Relaxed structures: P-3m1 PtTe2(0001) on P6/mmm HfB2(11-20)

8 cells of PtTe2(0001) on 6 of HfB2(11-20), with [1-100] along [0001]; the film is strained by +0.7% and −0.7% in the plane and +0.3% along its normal. The learned potential PET-MAD placed the film on the substrate, for up to three pairs of terminations. DFT then relaxed up to 6 Å on each side of the interface, with the rest of the substrate held and the rest of the film rigid, and the same atoms of each slab alone.

The interface (96 B, 48 Hf, 24 Pt and 48 Te atoms), relaxed in r2SCAN+rVV10:
216
Lattice="6.9507 0 0 0 16.2784 0 0 0 40.32" pbc="T T F"
Hf 0 2.712 6.835
Hf 3.476 2.712 6.835
Hf 0 8.139 6.835
Hf 3.476 8.139 6.835
Hf 0 13.565 6.835
Hf 3.476 13.565 6.835
B 1.737 0.867 6.916
B 5.213 0.867 6.916
B 1.74 4.552 6.912
B 5.215 4.552 6.912
B 1.737 6.293 6.916
B 5.213 6.293 6.916
B 1.74 9.978 6.912
B 5.215 9.978 6.912
B 1.737 11.72 6.916
B 5.213 11.72 6.916
B 1.74 15.404 6.912
B 5.215 15.404 6.912
Hf 0.001 -0.001 8.416
Hf 3.477 -0.001 8.416
B 1.738 1.81 8.423
B 5.213 1.81 8.423
B 1.739 3.615 8.425
B 5.215 3.615 8.425
Hf 0.001 5.426 8.416
Hf 3.477 5.426 8.416
B 1.738 7.236 8.423
B 5.213 7.236 8.423
B 1.739 9.041 8.425
B 5.215 9.041 8.425
Hf 0.001 10.852 8.416
Hf 3.477 10.852 8.416
B 1.738 12.662 8.423
B 5.213 12.662 8.423
B 1.739 14.467 8.425
B 5.215 14.467 8.425
B 1.739 0.905 10.003
B 5.214 0.905 10.003
Hf -0.001 2.714 9.983
Hf 3.475 2.714 9.983
B 1.739 4.521 10.003
B 5.215 4.521 10.003
B 1.739 6.332 10.003
B 5.214 6.332 10.003
Hf -0.001 8.14 9.983
Hf 3.475 8.14 9.983
B 1.739 9.947 10.003
B 5.215 9.947 10.003
B 1.739 11.758 10.003
B 5.214 11.758 10.003
Hf -0.001 13.567 9.983
Hf 3.475 13.567 9.983
B 1.739 15.373 10.003
B 5.215 15.373 10.003
Hf 0 0 11.558
Hf 3.475 0 11.558
B 1.738 1.809 11.558
B 5.213 1.809 11.558
B 1.738 3.617 11.558
B 5.213 3.617 11.558
Hf 0 5.426 11.558
Hf 3.475 5.426 11.558
B 1.738 7.235 11.558
B 5.213 7.235 11.558
B 1.738 9.043 11.558
B 5.213 9.043 11.558
Hf 0 10.852 11.558
Hf 3.475 10.852 11.558
B 1.738 12.661 11.558
B 5.213 12.661 11.558
B 1.738 14.47 11.558
B 5.213 14.47 11.558
B 1.739 0.905 13.126
B 5.215 0.905 13.125
Hf 3.478 2.713 13.121
Hf 6.949 2.713 13.123
B 1.74 4.522 13.131
B 5.215 4.522 13.126
B 1.739 6.329 13.121
B 5.216 6.329 13.13
Hf 0.002 8.138 13.116
Hf 3.473 8.138 13.116
B 1.739 9.947 13.125
B 5.212 9.947 13.117
B 1.739 11.756 13.125
B 5.212 11.756 13.115
Hf 0.001 13.566 13.112
Hf 3.474 13.565 13.112
B 1.737 15.375 13.117
B 5.216 15.376 13.126
Hf 0.002 0 14.685
Hf 3.477 -0.001 14.683
B 1.737 1.807 14.694
B 5.216 1.806 14.697
B 1.738 3.617 14.702
B 5.216 3.621 14.697
Hf 0.004 5.425 14.692
Hf 3.479 5.426 14.691
B 1.738 7.228 14.683
B 5.213 7.235 14.698
B 1.74 9.045 14.696
B 5.209 9.047 14.675
Hf 0 10.852 14.679
Hf 3.474 10.852 14.681
B 1.739 12.66 14.694
B 5.209 12.655 14.669
B 1.736 14.476 14.672
B 5.213 14.469 14.692
B 5.205 9.965 16.238
B 5.201 11.738 16.23
B 1.731 15.394 16.237
B 1.742 0.892 16.275
B 5.222 0.872 16.275
Hf 3.482 2.711 16.288
Hf 6.935 2.711 16.294
B 1.75 4.526 16.294
B 5.22 4.551 16.277
B 1.739 6.305 16.254
B 5.23 6.33 16.295
Hf 0.003 8.142 16.275
Hf 3.461 8.143 16.279
B 1.753 9.972 16.287
B 1.755 11.742 16.29
Hf 3.465 13.561 16.268
Hf 6.948 13.563 16.265
B 5.231 15.375 16.285
B 1.736 1.841 17.744
B 1.716 7.245 17.725
B 5.208 7.342 17.746
B 1.716 8.982 17.75
B 5.202 9.04 17.7
B 1.719 12.748 17.743
B 5.197 12.66 17.693
B 5.203 14.363 17.733
B 1.716 14.466 17.701
B 5.189 1.832 17.751
B 1.738 3.548 17.763
B 5.19 3.594 17.756
Hf 3.487 5.47 17.822
Hf 6.916 10.864 17.761
Hf 3.473 16.23 17.788
Hf 0.022 5.416 17.852
Hf 3.512 10.853 17.881
Hf 0.021 16.275 17.86
Te 2.023 0.651 20.047
Te 5.413 2.6 19.963
Te 1.999 4.518 20.005
Te 5.488 6.697 19.998
Te 1.989 8.7 20.018
Te 2.002 12.725 20.028
Te 5.484 14.793 20.003
Te 5.571 10.705 20.169
Pt 6.64 0.564 21.433
Pt 3.17 10.711 21.442
Pt 3.145 2.595 21.482
Pt 6.667 4.624 21.459
Pt 3.229 6.635 21.465
Pt 6.665 8.677 21.513
Pt 6.676 12.752 21.519
Pt 3.212 14.818 21.464
Te 4.372 0.596 22.8
Te 4.396 4.578 22.811
Te 0.959 6.65 22.821
Te 0.907 10.704 22.84
Te 0.937 14.817 22.82
Te 0.812 2.58 22.852
Te 4.34 8.697 22.863
Te 4.365 12.745 22.851
Te 2.031 0.547 25.356
Te 5.507 2.582 25.356
Te 2.031 4.617 25.356
Te 5.507 6.652 25.356
Te 2.031 8.686 25.356
Te 5.507 10.721 25.356
Te 2.031 12.756 25.356
Te 5.507 14.791 25.356
Pt 6.656 0.548 26.722
Pt 3.18 2.583 26.722
Pt 6.656 4.618 26.722
Pt 3.18 6.653 26.722
Pt 6.656 8.688 26.722
Pt 3.18 10.722 26.722
Pt 6.656 12.757 26.722
Pt 3.18 14.792 26.722
Te 4.332 0.548 28.088
Te 0.856 2.583 28.088
Te 4.332 4.618 28.088
Te 0.856 6.652 28.088
Te 4.332 8.687 28.088
Te 0.856 10.722 28.088
Te 4.332 12.757 28.088
Te 0.856 14.792 28.088
Te 1.989 0.539 30.74
Te 5.464 2.574 30.74
Te 1.989 4.609 30.74
Te 5.464 6.644 30.74
Te 1.989 8.679 30.74
Te 5.464 10.713 30.74
Te 1.989 12.748 30.74
Te 5.464 14.783 30.74
Pt 6.613 0.539 32.1
Pt 3.137 2.574 32.1
Pt 6.613 4.609 32.1
Pt 3.137 6.644 32.1
Pt 6.613 8.679 32.1
Pt 3.137 10.713 32.1
Pt 6.613 12.748 32.1
Pt 3.137 14.783 32.1
Te 4.284 0.539 33.484
Te 0.809 2.573 33.484
Te 4.284 4.608 33.484
Te 0.809 6.643 33.484
Te 4.284 8.678 33.484
Te 0.809 10.713 33.484
Te 4.284 12.747 33.484
Te 0.809 14.782 33.484

The strained slab of P-3m1 PtTe2(0001) alone (24 Pt and 48 Te atoms), relaxed in r2SCAN+rVV10:
72
Lattice="6.9507 0 0 0 16.2784 0 0 0 26.88" pbc="T T F"
Te 2.128 0.535 6.699
Te 5.603 2.569 6.7
Te 2.127 4.604 6.701
Te 5.603 6.639 6.699
Te 2.127 8.674 6.7
Te 5.603 10.708 6.7
Te 2.127 12.743 6.7
Te 5.603 14.778 6.701
Pt 6.759 0.535 8.086
Pt 3.284 2.569 8.086
Pt 6.757 4.604 8.086
Pt 3.284 6.639 8.086
Pt 6.759 8.674 8.086
Pt 3.284 10.708 8.086
Pt 6.759 12.743 8.086
Pt 3.283 14.778 8.086
Te 4.449 0.534 9.428
Te 0.973 2.57 9.428
Te 4.447 4.604 9.429
Te 0.973 6.639 9.428
Te 4.448 8.674 9.429
Te 0.973 10.709 9.428
Te 4.448 12.744 9.428
Te 0.972 14.778 9.428
Te 2.066 0.538 12.078
Te 5.542 2.573 12.078
Te 2.066 4.608 12.078
Te 5.542 6.643 12.078
Te 2.066 8.678 12.078
Te 5.542 10.712 12.078
Te 2.066 12.747 12.078
Te 5.542 14.782 12.078
Pt 6.691 0.54 13.444
Pt 3.215 2.574 13.444
Pt 6.691 4.609 13.444
Pt 3.215 6.644 13.444
Pt 6.691 8.679 13.444
Pt 3.215 10.714 13.444
Pt 6.691 12.748 13.444
Pt 3.215 14.783 13.444
Te 4.367 0.539 14.81
Te 0.891 2.574 14.81
Te 4.367 4.609 14.81
Te 0.891 6.644 14.81
Te 4.367 8.679 14.81
Te 0.891 10.713 14.81
Te 4.367 12.748 14.81
Te 0.891 14.783 14.81
Te 2.024 0.531 17.462
Te 5.499 2.566 17.462
Te 2.024 4.6 17.462
Te 5.499 6.635 17.462
Te 2.024 8.67 17.462
Te 5.499 10.705 17.462
Te 2.024 12.739 17.462
Te 5.499 14.774 17.462
Pt 6.648 0.531 18.822
Pt 3.172 2.566 18.822
Pt 6.648 4.6 18.822
Pt 3.172 6.635 18.822
Pt 6.648 8.67 18.822
Pt 3.172 10.705 18.822
Pt 6.648 12.739 18.822
Pt 3.172 14.774 18.822
Te 4.319 0.53 20.206
Te 0.844 2.565 20.206
Te 4.319 4.599 20.206
Te 0.844 6.634 20.206
Te 4.319 8.669 20.206
Te 0.844 10.704 20.206
Te 4.319 12.739 20.206
Te 0.844 14.774 20.206
